Relaxed structures from a DFT study of one Ne atom in organosilicate glass (SiCOH) with one methyl group to each Si (modelled as Si22C22O33H66)

They can include metastable forms, forms that only their symmetry keeps from distorting, and reference structures, such as a clean host or a free molecule. Many lattices were held, and may come from another functional. Learned potentials proposed many of the starting structures, and made any amorphous part.

A cell of the film with one added Ne (22 C, 66 H, 1 Ne, 33 O and 22 Si atoms), relaxed in r2SCAN+rVV10:
144
Lattice="11.8319 -0.1017 0.5703 -0.1065 12.2159 -0.0664 0.5727 -0.072 11.2829" pbc="T T T"
H 6.263 5.325 0.274
H 1.732 7.768 0.292
Si 1.76 1.029 0.443
H 8.129 3.439 0.422
O 5.245 1.942 0.612
H 2.713 6.311 0.56
O 1.114 11.733 0.667
H 4.904 6.337 0.764
H 11.401 2.001 0.859
O 11.692 5.147 0.912
C 1.999 7 1.024
C 5.553 5.517 1.087
H 4.938 4.62 1.223
Si 7.461 11.389 1.209
O 7.296 9.793 1.441
H 3.273 9.766 1.512
H 9.902 11.545 1.468
Si 0.513 6.074 1.589
Si 8.155 8.457 1.742
O 0.062 9.566 1.727
H 9.217 0.888 1.825
O 2.2 1.738 1.844
H 2.506 7.483 1.865
C 9.031 12.026 1.923
O 6.152 12.102 1.884
Si 1.091 10.793 1.998
Si 5.755 1.423 2.057
C 2.804 10.229 2.386
O 6.979 2.339 2.547
O 7.184 7.401 2.452
Si 6.437 5.975 2.633
H 9.998 3.209 2.679
O 0.926 4.996 2.733
O 9.362 8.848 2.747
H 3.432 11.083 2.672
O 11.213 6.964 2.772
O 7.554 4.869 3.035
H 9.077 11.839 3.001
O 4.523 1.49 3.11
Si 2.986 1.989 3.23
Si 10.891 8.505 3.166
H 2.832 9.515 3.216
O 0.471 11.685 3.22
Si 7.72 3.351 3.606
O 2.98 3.564 3.594
C 9.537 3.016 3.655
H 9.768 1.988 3.948
O 5.429 6.109 3.895
Si 1.939 4.767 3.977
H 5.52 10.653 3.962
O 2.812 6.122 4.227
O 2.267 1.171 4.425
H 10.014 3.697 4.371
H 6.895 9.658 4.457
Si 1.132 0.03 4.706
H 0.332 8.854 4.67
C 6.075 10.283 4.829
Si 4.246 6.508 4.914
C 11.104 8.759 4.972
H 5.788 3.225 5.106
C 6.871 3.131 5.239
O 4.243 8.117 5.152
H 0.296 3.506 5.289
H 10.685 9.717 5.295
H 6.508 11.146 5.345
O 1.701 11 5.417
C 0.976 4.338 5.485
H 10.606 7.963 5.533
H 7.066 2.129 5.64
H 11.03 1.398 5.704
H 0.376 5.195 5.814
H 7.191 3.864 5.985
Si 4.998 9.319 5.96
C 11.587 0.639 6.26
H 1.63 4.047 6.313
H 7.501 6.084 6.349
H 8.309 7.646 6.321
H 4.348 4.527 6.381
H 9.266 6.158 6.404
H 1.833 8.034 6.422
Ne 4.768 0.917 6.499
C 4.435 5.611 6.515
H 10.771 12.079 6.501
O 3.878 10.254 6.673
C 8.348 6.642 6.756
Si 2.263 10.422 6.839
H 5.401 5.814 6.987
H 10.018 4.004 7.069
H 0.398 8.799 7.112
H 11.982 1.109 7.166
H 3.657 5.922 7.219
O 5.881 8.674 7.167
C 1.491 8.765 7.164
H 7.779 -0.026 7.264
H 8.766 2.813 7.443
H 10.455 2.484 7.849
C 9.693 3.266 7.809
H 8.948 11.194 7.919
H 2.558 0.389 8.02
H 1.647 5.84 8.109
C 8.245 12.012 8.114
H 1.762 8.396 8.159
C 1.936 11.663 8.17
H 0.865 11.873 8.257
H 8.931 0.696 8.399
H 4.428 2.795 8.517
Si 8.322 6.749 8.601
Si 5.969 8.664 8.795
H 1.97 4.299 8.914
O 9.608 7.65 9.045
C 1.766 5.361 9.086
H 2.283 11.319 9.149
H 5.926 3.441 9.21
O 6.961 7.434 9.163
O 8.399 5.287 9.309
H 3.817 7.548 9.25
O 6.603 10.056 9.32
H 11.484 9.96 9.419
C 4.951 3.006 9.456
Si 9.453 4.043 9.47
H 3.714 9.301 9.521
Si 7.147 11.561 9.518
H 2.641 5.798 9.575
C 4.355 8.42 9.632
O 5.995 0.368 9.697
H 0.698 1.478 9.978
H 4.381 3.772 9.993
O 10.89 4.624 9.972
Si 10.369 8.058 10.427
C 10.935 9.802 10.351
H 10.097 10.504 10.369
Si 5.112 1.483 10.477
H 7.883 2.412 10.47
Si 12.058 5.51 10.634
O 11.666 7.092 10.609
C 8.839 2.865 10.741
H 1.365 2.955 10.71
H 4.527 8.267 10.702
O 3.653 0.836 10.785
C 1.015 1.941 10.918
H 9.562 2.053 10.885
O 8.008 11.627 10.895
H 11.613 10.039 11.178
O 9.33 7.775 11.654

A cell of the film with one added Ne (22 C, 66 H, 1 Ne, 33 O and 22 Si atoms), relaxed in r2SCAN+rVV10:
144
Lattice="11.8319 -0.1017 0.5703 -0.1065 12.2159 -0.0664 0.5727 -0.072 11.2829" pbc="T T T"
H 1.67 7.623 0.229
Si 1.697 0.922 0.449
H 2.612 6.136 0.48
O 5.12 1.818 0.712
H 8.273 4.36 0.822
O 11.574 5.042 0.816
H 4.813 6.463 0.751
O 1.341 11.584 0.797
C 1.918 6.84 0.95
H 11.241 1.595 1.121
C 5.421 5.606 1.056
H 4.76 4.74 1.173
Si 7.29 11.234 1.218
Si 0.41 5.95 1.502
O 7.226 9.629 1.471
H 9.737 11.45 1.451
H 3.4 9.479 1.611
H 9.02 0.798 1.701
Si 8.211 8.362 1.713
O 0.142 9.44 1.743
O 2.11 1.782 1.77
H 2.435 7.296 1.799
O 5.993 11.935 1.942
C 8.857 11.948 1.871
Si 1.243 10.59 2.084
Si 5.594 1.257 2.154
O 7.389 7.158 2.383
H 9.681 3.645 2.509
C 2.913 9.928 2.484
Si 6.271 6.009 2.634
O 6.809 2.156 2.694
O 0.802 4.877 2.659
O 11.129 6.863 2.678
O 9.4 8.83 2.715
H 3.558 10.746 2.83
H 8.903 11.836 2.96
Si 10.913 8.406 3.141
O 4.321 1.332 3.168
Si 2.836 1.998 3.19
O 6.996 4.733 3.309
H 2.874 9.183 3.286
O 0.65 11.412 3.357
H 9.757 2.186 3.503
C 9.365 3.207 3.46
O 2.945 3.582 3.514
H 5.765 9.707 3.587
Si 7.528 3.245 3.69
O 5.201 6.582 3.711
Si 1.821 4.713 3.911
O 2.63 6.106 4.17
H 9.851 3.785 4.255
O 1.953 1.339 4.367
H 6.916 8.724 4.497
C 6.213 9.558 4.572
H 0.385 8.599 4.653
Si 0.962 0.099 4.752
H 6.78 10.463 4.821
Si 4.057 6.524 4.852
C 11.155 8.563 4.96
H 10.634 1.151 5.098
H 10.778 9.518 5.339
C 7.047 2.812 5.426
C 0.86 4.232 5.406
O 3.908 8.033 5.437
H 5.97 2.634 5.504
H 10.631 7.761 5.486
H 7.554 1.892 5.742
H 12.024 3.292 5.757
H 4.507 4.31 5.844
H 0.252 5.074 5.756
Si 4.932 9.243 5.845
C 11.138 0.573 5.878
H 4.055 1.308 5.943
O 1.571 11.477 5.873
H 10.398 11.926 6.047
H 7.314 3.6 6.136
O 4.049 10.574 6.06
H 1.52 3.926 6.223
C 4.453 5.34 6.212
H 8.377 7.69 6.228
H 9.157 6.103 6.343
H 7.396 6.228 6.34
H 5.406 5.573 6.698
C 8.313 6.704 6.7
H 11.196 1.193 6.775
Si 2.93 11.5 6.797
C 3.761 0.985 6.946
H 3.677 5.381 6.985
O 5.674 8.832 7.233
H 7.22 11.523 7.164
H 3.072 1.728 7.36
H 9.608 3.167 7.443
H 4.66 0.961 7.57
Ne 0.688 2.137 7.991
H 1.634 5.622 8.017
H 8.449 10.533 7.969
H 8.649 0.085 8.118
C 7.855 11.452 8.055
H 8.204 2.445 8.249
H 2.067 9.785 8.328
C 9.223 2.814 8.406
C 2.488 10.791 8.444
Si 8.35 6.854 8.538
H 9.842 1.968 8.727
H 4.584 3.082 8.655
Si 5.775 8.601 8.833
H 1.92 4.139 8.946
H 1.735 11.406 8.946
C 1.727 5.213 9.028
O 9.709 7.638 8.971
O 7.096 7.704 9.111
H 3.374 8.05 9.095
H 3.357 10.735 9.108
O 8.31 5.384 9.239
H 4.437 6.639 9.297
H 11.511 9.988 9.312
H 2.593 5.681 9.5
C 4.327 7.708 9.507
H 6.002 3.59 9.583
O 5.925 10.038 9.585
Si 6.816 11.399 9.574
O 5.911 0.458 9.683
C 4.998 3.159 9.664
Si 9.266 4.135 9.699
O 10.807 4.665 9.818
H 4.385 3.87 10.228
C 11.003 9.808 10.264
H 10.141 10.483 10.315
Si 10.455 8.058 10.358
Si 5.026 1.531 10.522
Si 12.017 5.455 10.538
O 11.734 7.064 10.544
H 0.873 2.559 10.637
H 4.29 7.834 10.591
O 3.518 0.935 10.688
H 12.136 0.814 10.813
O 7.762 11.441 10.899
C 0.723 1.55 11.031
H 11.698 10.058 11.073
C 8.742 3.504 11.347
H 7.711 3.142 11.375
H 6.698 5.329 11.528
H 9.394 2.673 11.639
O 9.412 7.797 11.588

A cell of the film with one added Ne (22 C, 66 H, 1 Ne, 33 O and 22 Si atoms), relaxed in r2SCAN+rVV10:
144
Lattice="11.8319 -0.1017 0.5703 -0.1065 12.2159 -0.0664 0.5727 -0.072 11.2829" pbc="T T T"
H 1.678 7.624 0.225
Si 1.687 0.935 0.441
H 2.607 6.131 0.492
O 5.117 1.827 0.706
H 4.808 6.433 0.732
H 8.263 4.367 0.815
O 11.562 5.056 0.802
O 1.317 11.601 0.795
C 5.44 5.595 1.04
C 1.913 6.842 0.952
H 11.238 1.635 1.096
H 4.805 4.709 1.147
Si 7.28 11.245 1.231
H 9.728 11.471 1.448
Si 0.396 5.959 1.493
O 7.216 9.641 1.49
H 3.386 9.501 1.587
H 9.003 0.813 1.712
Si 8.202 8.373 1.73
O 0.127 9.452 1.74
O 2.1 1.798 1.759
H 2.426 7.298 1.803
C 8.849 11.962 1.877
O 5.986 11.953 1.954
Si 1.229 10.602 2.079
Si 5.586 1.276 2.153
O 7.38 7.165 2.394
H 9.653 3.741 2.512
C 2.904 9.944 2.464
Si 6.253 6.02 2.632
O 6.799 2.182 2.69
O 0.776 4.884 2.653
O 11.115 6.875 2.664
O 9.387 8.84 2.736
H 3.547 10.763 2.811
H 8.903 11.845 2.965
Si 10.906 8.414 3.143
O 4.31 1.356 3.163
Si 2.822 2.015 3.181
O 6.956 4.751 3.345
H 2.871 9.194 3.264
H 9.758 2.244 3.443
C 9.35 3.259 3.446
O 0.643 11.417 3.359
O 2.924 3.599 3.505
H 5.711 9.691 3.571
Si 7.515 3.264 3.694
O 5.156 6.609 3.671
Si 1.794 4.723 3.906
O 2.597 6.118 4.17
H 9.835 3.81 4.261
O 1.937 1.353 4.355
H 6.883 8.748 4.495
H 0.398 8.58 4.642
C 6.164 9.57 4.558
Si 0.938 0.122 4.744
Si 4.036 6.523 4.836
H 6.715 10.49 4.787
H 10.614 1.173 5.038
C 11.165 8.56 4.96
H 10.806 9.517 5.348
C 7.066 2.795 5.429
C 0.836 4.235 5.4
H 5.998 2.576 5.521
H 10.636 7.761 5.487
O 3.894 8.015 5.459
H 7.613 1.893 5.73
H 12.001 3.296 5.749
H 4.557 4.294 5.745
C 11.103 0.603 5.833
Si 4.897 9.251 5.843
H 4.053 1.303 5.922
O 1.526 11.52 5.889
O 3.985 10.564 6.044
H 10.36 11.957 5.996
H 7.315 3.586 6.145
H 1.497 3.929 6.216
C 4.46 5.303 6.156
H 8.367 7.705 6.233
H 12.058 4.974 6.324
H 9.157 6.122 6.349
H 7.395 6.236 6.336
H 11.141 1.23 6.726
H 5.397 5.552 6.662
C 8.307 6.718 6.702
Si 2.898 11.517 6.794
C 3.765 0.987 6.929
H 3.674 5.282 6.919
O 5.662 8.879 7.229
H 7.222 11.491 7.174
H 3.095 1.744 7.348
H 9.589 3.186 7.432
H 4.671 0.95 7.543
Ne 0.714 2.058 7.952
H 1.673 5.701 8.036
H 8.453 10.522 7.998
H 8.639 0.075 8.125
C 7.852 11.437 8.068
H 8.199 2.45 8.249
H 2.023 9.822 8.335
C 9.216 2.828 8.398
C 2.459 10.821 8.447
Si 8.329 6.866 8.541
H 4.581 3.082 8.646
H 9.845 1.987 8.711
Si 5.75 8.616 8.827
H 1.872 4.155 8.882
C 1.722 5.23 9.024
O 9.677 7.662 8.985
H 1.717 11.449 8.951
H 4.324 6.686 9.103
O 7.061 7.703 9.1
H 3.329 10.754 9.108
O 8.296 5.395 9.242
H 3.337 8.162 9.176
H 11.483 10.01 9.314
H 2.595 5.631 9.541
C 4.292 7.718 9.466
H 5.993 3.597 9.581
O 5.908 10.041 9.603
Si 6.807 11.398 9.584
O 5.91 0.463 9.68
C 4.99 3.162 9.656
Si 9.261 4.148 9.691
O 10.8 4.685 9.8
H 4.371 3.871 10.217
C 10.984 9.826 10.271
H 10.122 10.5 10.331
Si 10.437 8.076 10.365
Si 5.021 1.535 10.517
Si 12.007 5.474 10.526
O 11.719 7.082 10.537
H 0.883 2.568 10.597
H 4.332 7.689 10.557
O 3.515 0.935 10.687
H 12.131 0.822 10.803
O 7.748 11.444 10.911
C 0.722 1.568 11.01
H 11.685 10.075 11.075
C 8.751 3.508 11.341
H 7.729 3.121 11.369
H 6.732 5.345 11.519
H 9.425 2.695 11.634
O 9.406 7.813 11.604

A cell of the film with one added Ne (22 C, 66 H, 1 Ne, 33 O and 22 Si atoms), relaxed in r2SCAN+rVV10:
144
Lattice="11.8319 -0.1017 0.5703 -0.1065 12.2159 -0.0664 0.5727 -0.072 11.2829" pbc="T T T"
H 1.509 7.709 0.113
H 5.758 5.648 0.333
H 2.579 6.305 0.304
Si 1.787 0.867 0.398
O 5.29 1.748 0.672
H 8.529 3.157 0.682
H 11.313 1.533 0.773
H 8.204 4.891 0.81
O 11.561 5.033 0.813
C 1.859 6.948 0.815
O 1.306 11.567 0.79
H 4.638 6.747 1.141
Si 7.359 11.134 1.192
C 5.199 5.813 1.258
H 4.478 4.998 1.388
H 9.806 11.342 1.427
Si 0.452 5.963 1.456
O 7.272 9.531 1.456
H 9.095 0.699 1.622
H 2.381 7.444 1.637
O 2.168 1.756 1.71
Si 8.265 8.276 1.718
H 3.397 9.586 1.715
O 0.146 9.432 1.783
C 8.928 11.857 1.831
O 6.057 11.832 1.905
Si 5.694 1.163 2.126
Si 1.2 10.625 2.115
H 9.701 3.598 2.444
O 7.474 7.054 2.39
O 0.983 4.901 2.568
C 2.872 10.008 2.579
O 6.918 2.007 2.732
Si 6.298 5.988 2.722
O 11.185 6.829 2.735
O 9.428 8.769 2.733
H 8.976 11.788 2.923
H 3.489 10.831 2.961
O 4.389 1.257 3.094
Si 2.926 1.962 3.118
O 6.968 4.606 3.21
Si 10.94 8.374 3.181
O 0.55 11.49 3.339
C 9.418 3.191 3.419
O 3.088 3.547 3.417
H 2.822 9.246 3.365
H 9.84 2.183 3.495
H 5.763 9.716 3.543
Si 7.582 3.177 3.672
Si 2.007 4.719 3.812
O 5.46 6.573 3.982
O 2.847 6.097 4.061
H 9.905 3.818 4.173
O 2.044 1.325 4.308
H 6.966 8.805 4.464
C 6.233 9.613 4.524
Si 1.001 0.142 4.733
H 0.404 8.656 4.692
H 6.762 10.55 4.734
Si 4.154 6.551 4.935
C 11.171 8.572 4.997
H 0.345 3.471 5.102
H 10.765 1.405 5.316
C 1.072 4.254 5.326
H 10.761 9.524 5.348
C 7.123 2.811 5.432
O 3.938 8.082 5.443
H 6.052 2.599 5.52
H 10.676 7.768 5.547
H 0.531 5.119 5.724
H 7.661 1.924 5.792
Si 4.981 9.293 5.823
O 1.615 11.436 5.788
C 11.279 0.731 6.008
H 4.553 4.375 6.011
H 3.859 1.455 6.096
H 7.363 3.64 6.106
H 1.74 3.876 6.106
H 9.079 6.357 6.134
O 4.117 10.635 6.057
H 7.316 6.426 6.193
H 10.591 -0.083 6.26
H 8.253 7.915 6.27
C 4.408 5.404 6.359
Ne 9.955 4.235 6.582
C 8.232 6.87 6.596
Si 2.923 11.475 6.782
H 11.49 1.283 6.931
H 5.294 5.683 6.941
H 3.555 5.41 7.044
C 3.637 0.994 7.062
H 7.312 11.38 7.136
O 5.748 8.876 7.197
H 2.908 1.623 7.586
H 4.56 0.975 7.65
H 8.504 10.351 7.947
H 9.588 2.411 7.977
H 1.552 5.475 7.978
C 7.941 11.289 8.028
H 8.761 -0.099 8.097
H 2.124 9.657 8.249
Si 8.288 6.793 8.436
C 2.475 10.685 8.389
H 3.492 7.604 8.497
H 7.966 2.254 8.665
H 4.559 3.021 8.703
Si 5.75 8.542 8.787
C 9.013 2.472 8.904
H 1.797 3.967 8.864
H 1.68 11.24 8.896
C 1.658 5.047 8.98
O 8.334 5.256 8.969
O 9.604 7.596 8.96
O 6.975 7.513 9.071
H 3.337 10.672 9.065
H 11.501 9.881 9.242
C 4.182 7.753 9.333
H 2.56 5.466 9.43
Si 6.9 11.284 9.548
O 6.028 0.373 9.635
H 9.367 1.679 9.575
H 6.006 3.542 9.577
O 5.99 9.934 9.604
C 5.024 3.07 9.691
Si 9.165 4.096 9.778
O 10.745 4.528 9.847
H 4.401 6.774 9.77
H 0.656 1.011 9.912
H 3.671 8.356 10.085
C 11.014 9.71 10.208
H 4.417 3.734 10.319
Si 10.434 7.972 10.308
H 10.17 10.405 10.282
O 11.702 6.955 10.418
Si 5.15 1.425 10.51
Si 11.972 5.346 10.51
H 1.138 2.597 10.559
O 3.679 0.756 10.727
C 0.926 1.557 10.823
O 7.847 11.335 10.871
H 11.734 9.943 11
C 8.563 3.92 11.506
H 7.498 3.689 11.582
O 9.47 7.705 11.598

A cell of the film (22 C, 66 H, 33 O and 22 Si atoms), relaxed in r2SCAN+rVV10:
143
Lattice="11.8319 -0.1017 0.5703 -0.1065 12.2159 -0.0664 0.5727 -0.072 11.2829" pbc="T T T"
H 6.03 5.247 0.289
H 1.643 7.692 0.252
Si 1.708 0.92 0.396
H 2.607 6.219 0.491
O 5.179 1.813 0.672
H 11.249 1.635 0.79
H 8.305 4.309 0.842
O 11.592 5.077 0.818
H 4.756 6.353 0.801
O 1.216 11.62 0.778
C 1.903 6.908 0.968
C 5.359 5.496 1.115
Si 7.288 11.211 1.178
H 4.687 4.649 1.291
O 7.204 9.606 1.424
H 9.738 11.429 1.376
Si 0.412 5.986 1.512
H 9.02 0.767 1.697
O 2.099 1.797 1.714
Si 8.187 8.34 1.679
O 0.058 9.47 1.749
H 3.304 9.589 1.684
H 2.415 7.365 1.819
C 8.864 11.908 1.829
O 5.997 11.915 1.91
Si 5.61 1.24 2.123
Si 1.118 10.656 2.09
O 7.35 7.122 2.295
C 2.795 10.042 2.541
H 9.733 3.438 2.566
Si 6.286 5.947 2.636
O 6.818 2.125 2.697
O 0.82 4.902 2.654
O 11.117 6.873 2.705
O 9.335 8.796 2.732
H 3.423 10.872 2.889
H 8.932 11.758 2.912
O 4.315 1.32 3.105
Si 2.835 1.994 3.135
Si 10.857 8.413 3.157
O 7.097 4.704 3.274
O 0.471 11.499 3.331
H 2.754 9.307 3.353
C 9.38 3.078 3.538
O 2.957 3.574 3.474
H 5.857 9.735 3.594
H 9.733 2.049 3.663
Si 7.54 3.2 3.704
O 5.274 6.509 3.771
Si 1.852 4.717 3.891
O 2.675 6.102 4.144
O 1.961 1.325 4.311
H 9.866 3.699 4.301
H 6.957 8.664 4.468
C 6.299 9.53 4.573
Si 0.971 0.101 4.742
H 0.321 8.695 4.672
H 6.912 10.396 4.85
Si 4.08 6.535 4.859
C 11.089 8.602 4.974
H 10.665 9.544 5.335
C 6.967 2.818 5.425
C 0.906 4.232 5.395
O 3.931 8.076 5.361
H 10.685 1.278 5.483
H 5.879 2.692 5.452
H 10.603 7.784 5.512
H 12.051 3.312 5.738
O 1.667 11.366 5.714
H 7.412 1.88 5.778
H 0.317 5.079 5.766
Si 4.99 9.239 5.822
H 3.904 1.403 6.021
H 4.46 4.364 5.964
C 11.281 0.627 6.13
H 7.237 3.604 6.136
O 4.173 10.609 6.058
H 1.569 3.899 6.2
H 8.354 7.649 6.229
C 4.414 5.41 6.285
H 9.146 6.069 6.365
H 7.384 6.185 6.378
H 10.541 12.004 6.372
C 8.302 6.672 6.72
Si 2.951 11.446 6.738
H 5.359 5.65 6.782
C 3.638 0.977 6.992
H 11.539 1.194 7.031
H 3.622 5.498 7.035
H 7.275 11.532 7.12
O 5.674 8.755 7.216
H 9.587 3.255 7.421
H 2.877 1.618 7.454
H 4.53 0.991 7.625
H 8.48 10.521 7.937
H 1.644 5.695 8.027
C 7.898 11.447 8.018
H 8.702 0.073 8.096
H 8.229 2.465 8.242
H 2.075 9.668 8.201
C 2.464 10.682 8.347
C 9.24 2.864 8.384
Si 8.359 6.857 8.554
H 9.895 2.031 8.662
H 4.454 3.076 8.689
H 1.847 4.139 8.845
Si 5.788 8.599 8.825
H 1.682 11.267 8.84
C 1.721 5.214 9.008
O 9.737 7.625 8.956
H 3.314 10.639 9.037
O 7.132 7.746 9.126
H 3.397 8.037 9.184
O 8.297 5.401 9.285
H 11.49 9.998 9.254
H 4.475 6.634 9.364
H 2.618 5.596 9.499
O 5.91 10.071 9.513
Si 6.836 11.409 9.521
O 5.965 0.494 9.618
H 5.899 3.612 9.559
C 4.369 7.706 9.559
C 4.915 3.145 9.677
Si 9.272 4.153 9.71
O 10.804 4.705 9.832
H 0.554 1.045 9.94
C 10.999 9.827 10.217
H 4.307 3.82 10.291
Si 10.477 8.071 10.338
H 10.128 10.489 10.271
Si 5.051 1.505 10.502
H 1.078 2.644 10.519
Si 12.029 5.48 10.539
O 11.769 7.094 10.535
H 4.375 7.85 10.642
O 3.592 0.809 10.712
C 0.849 1.62 10.824
O 7.761 11.426 10.86
H 11.701 10.1 11.012
C 8.77 3.475 11.346
H 7.742 3.103 11.374
H 9.431 2.641 11.606
O 9.443 7.807 11.571
